Relaxed structures: P6/mmm ThIr5(0001) on Fm-3m Au(111)

1 cell of ThIr5(0001) on 3 of Au(111), with [2-1-10] along [1-21]; the film is strained by −4.7% and −4.7% in the plane and +3.5% along its normal. The learned potential PET-MAD placed the film on the substrate, for up to three pairs of terminations. DFT then relaxed up to 6 Å on each side of the interface, with the rest of the substrate held and the rest of the film rigid, and the same atoms of each slab alone.

The interface (15 Au, 15 Ir and 3 Th atoms), relaxed in r2SCAN+rVV10:
33
Lattice="0 5.0357 0 -4.361 -2.5178 0 0 0 38.4" pbc="T T F"
Au -4.359 -0.842 7.592
Au -2.906 1.676 7.592
Au -1.452 4.194 7.592
Au -2.907 -0.004 10.02
Au -1.454 2.514 10.02
Au 0 5.032 10.02
Au -2.907 -1.679 12.391
Au -1.454 0.839 12.391
Au 0 3.357 12.391
Au -4.315 -0.834 14.739
Au -1.464 -0.833 14.745
Au -2.888 1.637 14.74
Au -4.345 2.512 17.002
Au -1.439 2.509 17.002
Au -2.897 -0.004 17.36
Ir -1.181 0.98 19.362
Ir -2.891 3.055 19.361
Ir -0.241 3.499 19.369
Ir -4.339 -2.494 21.514
Ir -1.465 2.495 21.513
Th -2.891 -0.007 21.854
Ir -0.664 1.277 23.808
Ir -2.889 2.457 23.814
Ir -0.734 3.784 23.774
Th -2.884 -0.014 25.804
Ir -4.342 2.506 26.102
Ir -1.432 2.513 26.102
Ir -0.222 1.525 28.27
Ir -2.881 1.956 28.268
Ir -1.174 4.041 28.271
Ir -4.335 2.507 30.455
Ir -1.43 2.507 30.456
Th -2.88 -0.013 30.792

The strained slab of P6/mmm ThIr5(0001) alone (15 Ir and 3 Th atoms), relaxed in r2SCAN+rVV10:
18
Lattice="0 5.0357 0 -4.361 -2.5178 0 0 0 25.6" pbc="T T F"
Ir -1.247 0.929 7.083
Ir -2.876 3.143 7.083
Ir -0.201 3.48 7.13
Ir -4.328 -2.388 9.203
Ir -1.545 2.435 9.202
Th -2.909 0.008 9.542
Ir -0.798 3.824 11.352
Ir -0.638 1.322 11.551
Ir -2.912 2.419 11.551
Th -2.904 0.002 13.506
Ir -0.001 0.004 13.803
Ir -1.452 2.529 13.804
Ir -0.242 1.541 15.971
Ir -2.901 1.972 15.97
Ir -1.194 4.057 15.972
Ir -4.355 -2.513 18.156
Ir -1.45 2.522 18.157
Th -2.9 0.002 18.494

The interface (15 Au, 15 Ir and 3 Th atoms), relaxed in r2SCAN+rVV10:
33
Lattice="0 5.0357 0 -4.361 -2.5178 0 0 0 38.4" pbc="T T F"
Au -4.359 -0.842 7.699
Au -2.906 1.676 7.699
Au -1.452 4.194 7.699
Au -2.907 -0.004 10.126
Au -1.454 2.514 10.126
Au 0 5.032 10.126
Au -2.907 -1.679 12.497
Au -1.454 0.839 12.497
Au 0 3.357 12.497
Au -2.918 1.677 14.853
Au -0.003 1.689 14.853
Au -1.444 4.191 14.859
Au -2.929 0.013 17.219
Au -0.018 0.011 17.229
Au -1.472 2.528 17.229
Ir -2.937 -1.65 19.482
Ir -1.493 0.851 19.482
Th -0.038 3.38 19.954
Ir -2.088 -0.473 21.799
Ir -0.032 1.012 21.778
Ir -2.346 2.04 21.779
Ir -2.945 -1.663 24.028
Ir -1.486 0.865 24.028
Th -0.034 3.378 23.978
Ir -1.945 -0.554 26.264
Ir -0.027 1.161 26.265
Ir -2.471 1.963 26.267
Th -0.026 3.37 28.293
Ir -2.937 -1.662 28.551
Ir -1.483 0.852 28.552
Ir -2.677 -0.132 30.676
Ir -0.024 0.305 30.678
Ir -1.732 2.385 30.679

The strained slab of P6/mmm ThIr5(0001) alone (15 Ir and 3 Th atoms), relaxed in r2SCAN+rVV10:
18
Lattice="0 5.0357 0 -4.361 -2.5178 0 0 0 25.6" pbc="T T F"
Th -4.353 0.837 7.019
Ir -1.447 0.838 7.419
Ir -2.899 3.354 7.419
Ir -4.348 -1.166 9.584
Ir -1.725 -0.68 9.581
Ir -2.616 1.835 9.584
Ir -1.449 0.829 11.793
Ir -2.893 3.362 11.793
Th -4.353 0.838 11.97
Ir -4.353 -1.375 14.069
Ir -1.91 -0.572 14.068
Ir -2.436 1.945 14.071
Th -4.352 0.834 16.097
Ir -1.448 0.834 16.356
Ir -2.902 3.356 16.356
Ir -4.351 -2.231 18.482
Ir -2.642 -0.15 18.48
Ir -1.697 2.367 18.483
